Relaxed structures: Cmcm HfGe2(010) on Pnma NiSi(011)

7 cells of HfGe2(010) on 3 of NiSi(011), with [102] along [11-1]; the film is strained by +3.2% and −2.5% in the plane and −0.2% along its normal. The learned potential PET-MAD placed the film on the substrate, for up to three pairs of terminations. DFT then relaxed up to 6 Å on each side of the interface, with the rest of the substrate held and the rest of the film rigid, and the same atoms of each slab alone.

The interface (56 Ge, 28 Hf, 60 Ni and 60 Si atoms), relaxed in r2SCAN+rVV10:
204
Lattice="5.109 6.486 0 -10.218 6.486 0 0 0 40.96" pbc="T T F"
Si 0.875 1.439 6.805
Si -3.428 4.678 6.796
Si 1.681 4.678 6.796
Si -4.234 7.925 6.805
Si 0.875 7.925 6.805
Si -3.428 11.164 6.796
Ni -5.11 3.39 7.527
Ni -0.001 3.39 7.527
Ni -7.664 6.631 7.528
Ni -2.555 6.631 7.528
Ni 2.554 6.631 7.528
Ni -5.11 9.876 7.527
Ni -2.623 2.756 7.774
Ni -5.039 5.998 7.768
Ni 0.07 5.998 7.768
Ni -7.732 9.242 7.774
Ni -2.623 9.242 7.774
Ni -5.039 12.484 7.768
Si -0.932 1.446 8.45
Si -6.731 4.692 8.447
Si -1.622 4.692 8.447
Si 3.487 4.692 8.447
Si -6.041 7.932 8.45
Si -0.932 7.932 8.45
Si -4.172 2.918 9.512
Si 0.937 2.918 9.512
Si -8.6 6.159 9.511
Si -3.492 6.159 9.511
Si 1.617 6.159 9.511
Si -4.172 9.404 9.512
Ni -2.502 1.607 10.245
Ni -5.161 4.851 10.246
Ni -0.052 4.851 10.246
Ni -7.611 8.094 10.245
Ni -2.502 8.094 10.245
Ni -5.161 11.337 10.246
Ni 0.027 1.036 10.572
Ni -2.58 4.28 10.576
Ni 2.529 4.28 10.576
Ni -5.082 7.522 10.572
Ni 0.027 7.522 10.572
Ni -2.58 10.766 10.576
Si -0.921 2.966 11.357
Si -6.741 6.21 11.355
Si -1.632 6.21 11.355
Si 3.477 6.21 11.355
Si -6.03 9.451 11.357
Si -0.921 9.451 11.357
Si -4.195 4.574 12.298
Si 0.914 4.574 12.298
Si -8.578 7.817 12.298
Si -3.469 7.817 12.298
Si 1.64 7.817 12.298
Si -4.195 11.06 12.298
Ni -0.041 0.033 13.075
Ni -2.513 3.276 13.075
Ni -5.15 6.519 13.075
Ni -0.041 6.519 13.075
Ni -7.622 9.762 13.075
Ni -2.513 9.762 13.075
Ni 0.041 2.69 13.425
Ni -7.704 5.933 13.425
Ni -2.595 5.933 13.425
Ni 2.513 5.933 13.425
Ni -5.068 9.176 13.425
Ni 0.041 9.176 13.425
Si -1.64 1.392 14.201
Si -6.023 4.635 14.201
Si -0.914 4.635 14.201
Si -6.749 7.878 14.201
Si -1.64 7.878 14.201
Si -6.023 11.121 14.201
Si -3.512 3.001 15.152
Si 1.651 3.029 15.152
Si -9.287 6.26 15.157
Si -4.206 6.266 15.16
Si 0.918 6.272 15.158
Si -3.459 9.498 15.158
Ni -0.015 1.708 15.945
Ni -7.611 4.94 15.929
Ni -2.535 4.949 15.9
Ni 2.592 4.975 15.953
Ni -5.13 8.214 15.958
Ni -0.061 8.168 15.977
Ni 0.064 4.391 16.242
Ni -5.079 4.375 16.306
Ni -7.688 7.627 16.267
Ni -2.592 7.598 16.26
Ni 2.499 7.617 16.32
Ni -5.042 10.873 16.273
Si -1.633 3.092 16.921
Si -6.053 6.321 17.049
Si -6.744 9.584 17.036
Si -1 6.255 17.105
Si 4.182 6.309 17.089
Si -1.627 9.531 17.097
Si 0.973 1.355 18.043
Si -3.489 4.601 18.044
Si -4.083 7.901 18.037
Si 1.627 4.653 18.079
Si 0.858 7.774 18.075
Si -3.357 11.174 18.056
Ni -0.064 3.291 18.604
Ni -5.08 9.853 18.7
Ni -2.584 2.581 18.88
Ni -5.162 3.276 18.865
Ni 2.59 6.547 18.87
Ni -7.552 6.644 18.898
Ni -5.038 6.01 19.015
Ni -2.537 6.502 18.985
Ni -7.74 9.217 19.048
Ni -0.041 5.838 19.148
Ni -4.936 12.419 19.058
Ni -2.569 9.305 19.197
Si -0.852 1.408 19.696
Si 3.578 4.657 19.704
Si -1.715 4.39 19.779
Si -0.861 7.823 19.845
Si -5.934 8.049 19.77
Si -6.672 4.787 19.88
Ge -3.183 7.978 21.12
Hf -9.007 7.644 21.415
Hf -4.614 10.317 21.422
Hf 1.839 4.879 21.581
Hf -2.459 2.125 21.698
Hf -1.035 9.531 21.833
Hf -1.713 5.868 21.871
Hf -5.367 6.641 21.891
Ge 4.109 6.223 22.039
Ge -3.89 4.383 22.215
Ge 0.488 7.221 22.169
Ge -6.825 9.019 22.208
Ge -0.253 3.446 22.268
Ge -7.685 5.361 22.257
Ge -2.91 9.872 23.829
Ge -6.503 10.921 23.937
Ge -0.629 1.581 23.951
Ge -3.561 6.309 23.965
Ge 0.128 5.325 24.052
Ge -7.264 7.189 24.055
Ge 0.836 9.026 24.076
Hf 1.543 3.006 24.746
Hf -2.104 3.96 24.743
Hf -5.787 4.849 24.736
Hf -1.351 7.64 24.74
Hf -5.075 8.591 24.726
Hf 2.289 6.723 24.757
Hf -4.308 12.245 24.753
Ge -2.476 2.082 26.876
Ge -0.285 3.47 26.875
Ge -3.934 4.396 26.875
Ge 1.903 4.862 26.876
Ge -7.584 5.323 26.875
Ge -1.746 5.788 26.876
Ge 4.094 6.249 26.875
Ge -5.396 6.715 26.876
Ge 0.445 7.176 26.875
Ge -9.045 7.641 26.876
Ge -3.204 8.102 26.875
Ge -6.854 9.029 26.875
Ge -1.017 9.495 26.876
Ge -4.666 10.421 26.876
Hf -0.654 1.618 29.025
Hf 0.076 5.324 29.025
Hf -3.573 6.251 29.025
Hf -7.223 7.177 29.025
Hf 0.806 9.03 29.025
Hf -2.844 9.957 29.025
Hf -6.493 10.883 29.025
Ge 1.535 3.007 29.724
Ge -2.115 3.934 29.724
Ge -5.764 4.86 29.724
Ge 2.265 6.714 29.724
Ge -1.385 7.64 29.724
Ge -5.034 8.567 29.724
Ge -4.304 12.273 29.724
Ge -2.481 2.078 31.6
Ge 1.898 4.858 31.6
Ge -1.751 5.785 31.6
Ge -5.4 6.711 31.6
Ge -9.049 7.638 31.6
Ge -1.021 9.491 31.6
Ge -4.67 10.418 31.6
Hf -0.292 3.469 31.982
Hf -3.941 4.396 31.982
Hf -7.59 5.322 31.982
Hf 4.088 6.249 31.982
Hf 0.438 7.176 31.982
Hf -3.211 8.102 31.982
Hf -6.86 9.029 31.982
Ge -0.659 1.623 34.263
Ge 1.528 3.012 34.264
Ge -2.121 3.939 34.264
Ge -5.77 4.866 34.264
Ge 0.071 5.33 34.263
Ge -3.579 6.256 34.263
Ge 2.258 6.719 34.264
Ge -7.228 7.183 34.263
Ge -1.391 7.645 34.264
Ge -5.041 8.572 34.264
Ge 0.801 9.036 34.263
Ge -2.849 9.962 34.263
Ge -6.498 10.889 34.263
Ge -4.311 12.278 34.264

The strained slab of Cmcm HfGe2(010) alone (56 Ge and 28 Hf atoms), relaxed in r2SCAN+rVV10:
84
Lattice="5.109 6.486 0 -10.218 6.486 0 0 0 25.6" pbc="T T F"
Ge -7.523 5.239 5.583
Ge 0.465 7.233 5.602
Ge -0.275 3.238 5.823
Hf -0.974 9.484 6.433
Hf -2.495 1.988 6.518
Hf -8.947 7.475 6.457
Hf 1.693 4.908 6.565
Hf -1.455 5.681 6.601
Hf -5.47 6.58 6.64
Hf -4.501 10.456 6.637
Ge -6.833 9.051 6.83
Ge -3.834 4.357 6.917
Ge 4.081 6.192 6.927
Ge -3.138 8 6.862
Ge -0.576 1.693 8.533
Ge -7.183 7.088 8.614
Ge 0.829 8.924 8.592
Ge -2.766 10.001 8.608
Ge 0.135 5.295 8.662
Ge -6.46 10.841 8.745
Ge -3.507 6.225 8.751
Hf 1.615 2.959 9.478
Hf -2.1 3.912 9.475
Hf -5.653 4.774 9.463
Hf 2.361 6.683 9.467
Hf -1.372 7.643 9.48
Hf -4.972 8.535 9.452
Hf -4.303 12.298 9.457
Ge -2.426 2.058 11.597
Ge -0.235 3.446 11.596
Ge -3.884 4.372 11.596
Ge 1.953 4.838 11.597
Ge -7.533 5.299 11.596
Ge -1.696 5.764 11.597
Ge 4.144 6.225 11.596
Ge -5.346 6.691 11.597
Ge 0.495 7.152 11.596
Ge -8.995 7.617 11.597
Ge -3.154 8.079 11.596
Ge -6.803 9.005 11.596
Ge -0.966 9.471 11.597
Ge -4.616 10.397 11.597
Hf -0.604 1.594 13.745
Hf 0.126 5.3 13.745
Hf -3.523 6.227 13.745
Hf -7.173 7.153 13.745
Hf 0.856 9.006 13.745
Hf -2.793 9.933 13.745
Hf -6.443 10.86 13.745
Ge 1.585 2.983 14.445
Ge -2.064 3.91 14.445
Ge -5.714 4.837 14.445
Ge 2.315 6.69 14.445
Ge -1.335 7.616 14.445
Ge -4.984 8.543 14.445
Ge -4.254 12.249 14.445
Ge -2.43 2.055 16.32
Ge 1.949 4.834 16.32
Ge -1.701 5.761 16.32
Ge -5.35 6.688 16.32
Ge -8.999 7.614 16.32
Ge -0.971 9.467 16.32
Ge -4.62 10.394 16.32
Hf -0.241 3.446 16.703
Hf -3.891 4.372 16.703
Hf -7.54 5.299 16.703
Hf 4.138 6.225 16.703
Hf 0.488 7.152 16.703
Hf -3.161 8.078 16.703
Hf -6.81 9.005 16.703
Ge -0.609 1.599 18.983
Ge 1.578 2.989 18.985
Ge -2.071 3.915 18.985
Ge -5.72 4.842 18.985
Ge 0.121 5.306 18.983
Ge -3.528 6.232 18.983
Ge 2.308 6.695 18.985
Ge -7.178 7.159 18.983
Ge -1.341 7.621 18.985
Ge -4.99 8.548 18.985
Ge 0.851 9.012 18.983
Ge -2.798 9.938 18.983
Ge -6.448 10.865 18.983
Ge -4.261 12.254 18.985

The interface (56 Ge, 28 Hf, 60 Ni and 60 Si atoms), relaxed in r2SCAN+rVV10:
204
Lattice="5.109 6.486 0 -10.218 6.486 0 0 0 40.96" pbc="T T F"
Si 0.875 1.439 6.804
Si -3.428 4.678 6.795
Si 1.681 4.678 6.795
Si -4.234 7.925 6.804
Si 0.875 7.925 6.804
Si -3.428 11.164 6.795
Ni -5.11 3.39 7.526
Ni -0.001 3.39 7.526
Ni -7.664 6.631 7.527
Ni -2.555 6.631 7.527
Ni 2.554 6.631 7.527
Ni -5.11 9.876 7.526
Ni -2.623 2.756 7.773
Ni -5.039 5.998 7.766
Ni 0.07 5.998 7.766
Ni -7.732 9.242 7.773
Ni -2.623 9.242 7.773
Ni -5.039 12.484 7.766
Si -0.932 1.446 8.448
Si -6.731 4.692 8.446
Si -1.622 4.692 8.446
Si 3.487 4.692 8.446
Si -6.041 7.932 8.448
Si -0.932 7.932 8.448
Si -4.172 2.918 9.511
Si 0.937 2.918 9.511
Si -8.6 6.159 9.51
Si -3.492 6.159 9.51
Si 1.617 6.159 9.51
Si -4.172 9.404 9.511
Ni -2.502 1.607 10.244
Ni -5.161 4.851 10.245
Ni -0.052 4.851 10.245
Ni -7.611 8.094 10.244
Ni -2.502 8.094 10.244
Ni -5.161 11.337 10.245
Ni 0.027 1.036 10.571
Ni -2.58 4.28 10.575
Ni 2.529 4.28 10.575
Ni -5.082 7.522 10.571
Ni 0.027 7.522 10.571
Ni -2.58 10.766 10.575
Si -0.921 2.966 11.355
Si -6.741 6.21 11.354
Si -1.632 6.21 11.354
Si 3.477 6.21 11.354
Si -6.03 9.451 11.355
Si -0.921 9.451 11.355
Si -4.195 4.574 12.297
Si 0.914 4.574 12.297
Si -8.578 7.817 12.297
Si -3.469 7.817 12.297
Si 1.64 7.817 12.297
Si -4.195 11.06 12.297
Ni -0.041 0.033 13.073
Ni -2.513 3.276 13.073
Ni -5.15 6.519 13.073
Ni -0.041 6.519 13.073
Ni -7.622 9.762 13.073
Ni -2.513 9.762 13.073
Ni 0.041 2.69 13.424
Ni -7.704 5.933 13.424
Ni -2.595 5.933 13.424
Ni 2.513 5.933 13.424
Ni -5.068 9.176 13.424
Ni 0.041 9.176 13.424
Si -1.64 1.392 14.2
Si -6.023 4.635 14.2
Si -0.914 4.635 14.2
Si -6.749 7.878 14.2
Si -1.64 7.878 14.2
Si -6.023 11.121 14.2
Si -3.469 3.011 15.167
Si 1.624 3.008 15.153
Si -9.299 6.263 15.158
Si -4.195 6.265 15.162
Si 0.903 6.276 15.164
Si -3.463 9.508 15.156
Ni -2.508 4.957 15.929
Ni 2.578 4.966 15.93
Ni -0.037 1.686 15.97
Ni -7.623 4.969 15.952
Ni -5.135 8.204 15.969
Ni -0.034 8.201 16.003
Ni -5.07 4.382 16.242
Ni -5.054 10.885 16.236
Ni 0.05 4.377 16.262
Ni -7.701 7.609 16.296
Ni -2.576 7.61 16.255
Ni 2.516 7.605 16.276
Si -1.608 3.07 17.033
Si -6.759 9.579 16.956
Si -1.67 9.572 17.038
Si -6.042 6.301 17.111
Si -0.931 6.291 17.087
Si 4.144 6.28 17.101
Si -3.45 4.677 18.011
Si 1.605 4.666 18.041
Si -4.115 7.885 18.029
Si 0.913 1.335 18.07
Si 0.948 7.881 18.081
Si -3.452 11.194 18.07
Ni -5.164 3.356 18.641
Ni -5.177 9.822 18.572
Ni -0.043 3.319 18.805
Ni -2.435 6.607 18.837
Ni 2.559 6.558 18.949
Ni -7.713 9.183 18.946
Ni -2.571 2.76 19.026
Ni -7.597 6.615 19.008
Ni -4.946 6.005 19.101
Ni -2.627 9.283 19.108
Ni -5.082 12.408 19.146
Ni 0.039 5.995 19.157
Si -0.909 1.425 19.746
Si 3.483 4.574 19.725
Si -5.93 7.982 19.73
Si -6.636 4.684 19.759
Si -1.668 4.672 19.799
Si -0.869 8.044 19.839
Ge 1.752 6.534 21.423
Ge -4.185 5.993 21.51
Ge 1.016 2.8 21.581
Ge -7.829 6.965 21.639
Ge -3.39 9.661 21.566
Ge -4.819 11.993 21.643
Ge -2.692 3.628 21.767
Ge -0.294 5.101 21.855
Ge -1.989 7.289 21.947
Ge 0.309 8.694 21.872
Ge 3.107 4.187 22.017
Ge -5.578 8.39 22.006
Ge -1.141 1.401 22.061
Ge -6.363 4.596 22.07
Hf -4.475 4.137 23.922
Hf -0.841 3.269 23.979
Hf 3.565 6.023 23.977
Hf -0.115 6.928 24.024
Hf -3.77 7.853 23.956
Hf -7.417 8.798 24.002
Hf -3.075 11.584 23.956
Ge 0.636 0.929 24.627
Ge 1.356 4.631 24.635
Ge -2.323 5.563 24.62
Ge -5.967 6.457 24.637
Ge 2.081 8.318 24.649
Ge -1.591 9.262 24.661
Ge -5.216 10.177 24.658
Ge 0.985 2.763 26.428
Ge -2.664 3.69 26.428
Ge -6.313 4.616 26.428
Ge 1.715 6.47 26.428
Ge -1.934 7.396 26.428
Ge -5.583 8.323 26.428
Ge -4.854 12.029 26.428
Hf -1.205 1.375 27.128
Hf 3.175 4.155 27.128
Hf -0.475 5.082 27.128
Hf -4.124 6.008 27.128
Hf -7.773 6.935 27.128
Hf 0.255 8.788 27.128
Hf -3.394 9.714 27.128
Ge 0.621 0.908 29.276
Ge -0.84 3.227 29.277
Ge -4.49 4.154 29.277
Ge 1.351 4.615 29.276
Ge -2.298 5.541 29.276
Ge 3.539 6.007 29.277
Ge -5.948 6.468 29.276
Ge -0.111 6.933 29.277
Ge -3.76 7.86 29.277
Ge 2.081 8.321 29.276
Ge -7.409 8.787 29.277
Ge -1.569 9.248 29.276
Ge -5.218 10.174 29.276
Ge -3.03 11.566 29.277
Hf 0.983 2.759 31.407
Hf -2.666 3.686 31.407
Hf -6.316 4.612 31.407
Hf 1.713 6.466 31.407
Hf -1.937 7.392 31.407
Hf -5.586 8.319 31.407
Hf -4.856 12.025 31.407
Ge -1.208 1.37 32.121
Ge 3.171 4.15 32.121
Ge -0.479 5.076 32.121
Ge -4.128 6.003 32.121
Ge -7.777 6.93 32.121
Ge 0.251 8.783 32.121
Ge -3.398 9.709 32.121
Hf 0.613 0.894 34.097
Hf 1.343 4.601 34.097
Hf -2.306 5.527 34.097
Hf -5.955 6.454 34.097
Hf 2.073 8.307 34.097
Hf -1.576 9.234 34.097
Hf -5.226 10.16 34.097
Ge -0.843 3.21 34.256
Ge -4.492 4.136 34.256
Ge 3.536 5.989 34.256
Ge -0.113 6.916 34.256
Ge -3.763 7.842 34.256
Ge -7.412 8.769 34.256
Ge -3.033 11.549 34.256

The strained slab of Cmcm HfGe2(010) alone (56 Ge and 28 Hf atoms), relaxed in r2SCAN+rVV10:
84
Lattice="5.109 6.486 0 -10.218 6.486 0 0 0 25.6" pbc="T T F"
Ge -4.133 5.947 6.029
Ge -1.271 1.455 6.115
Ge -7.035 10.422 6.257
Ge -2.691 3.655 6.376
Ge -5.607 8.268 6.446
Ge 0.251 8.578 6.644
Ge -3.448 9.857 6.597
Ge -4.867 11.99 6.612
Ge 0.967 2.697 6.663
Ge -6.395 4.64 6.65
Ge -0.494 5.128 6.696
Ge 1.661 6.439 6.655
Ge -7.804 6.832 6.711
Ge -1.898 7.294 6.657
Hf -4.526 4.089 8.714
Hf -3.772 7.842 8.723
Hf -0.864 3.202 8.768
Hf 3.512 5.953 8.759
Hf -7.433 8.725 8.816
Hf -3.048 11.541 8.935
Hf -0.14 6.88 8.951
Ge 0.569 0.876 9.332
Ge 1.34 4.566 9.35
Ge -2.358 5.495 9.297
Ge -5.936 6.431 9.308
Ge 2.068 8.282 9.277
Ge -5.249 10.132 9.266
Ge -1.595 9.209 9.366
Ge 0.96 2.72 11.163
Ge -2.689 3.647 11.163
Ge -6.338 4.574 11.163
Ge 1.69 6.427 11.163
Ge -1.959 7.353 11.163
Ge -5.609 8.28 11.163
Ge -4.879 11.986 11.163
Hf -1.23 1.332 11.864
Hf 3.149 4.112 11.864
Hf -0.5 5.039 11.864
Hf -4.149 5.965 11.864
Hf -7.798 6.892 11.864
Hf 0.23 8.745 11.864
Hf -3.419 9.672 11.864
Ge 0.596 0.866 14.012
Ge -0.866 3.184 14.012
Ge -4.515 4.111 14.012
Ge 1.326 4.572 14.012
Ge -2.324 5.498 14.012
Ge 3.513 5.964 14.012
Ge -5.973 6.425 14.012
Ge -0.136 6.891 14.012
Ge -3.785 7.817 14.012
Ge 2.056 8.278 14.012
Ge -7.434 8.744 14.012
Ge -1.594 9.205 14.012
Ge -5.243 10.131 14.012
Ge -3.055 11.523 14.012
Hf 0.958 2.716 16.143
Hf -2.692 3.643 16.143
Hf -6.341 4.569 16.143
Hf 1.688 6.423 16.143
Hf -1.962 7.349 16.143
Hf -5.611 8.276 16.143
Hf -4.881 11.982 16.143
Ge -1.234 1.327 16.857
Ge 3.146 4.107 16.857
Ge -0.504 5.034 16.857
Ge -4.153 5.96 16.857
Ge -7.802 6.887 16.857
Ge 0.226 8.74 16.857
Ge -3.423 9.666 16.857
Hf 0.588 0.852 18.833
Hf 1.318 4.558 18.833
Hf -2.331 5.484 18.833
Hf -5.981 6.411 18.833
Hf 2.048 8.264 18.833
Hf -1.602 9.191 18.833
Hf -5.251 10.117 18.833
Ge -0.869 3.167 18.991
Ge -4.518 4.093 18.991
Ge 3.511 5.946 18.991
Ge -0.139 6.873 18.991
Ge -3.788 7.8 18.991
Ge -7.437 8.726 18.991
Ge -3.058 11.506 18.991
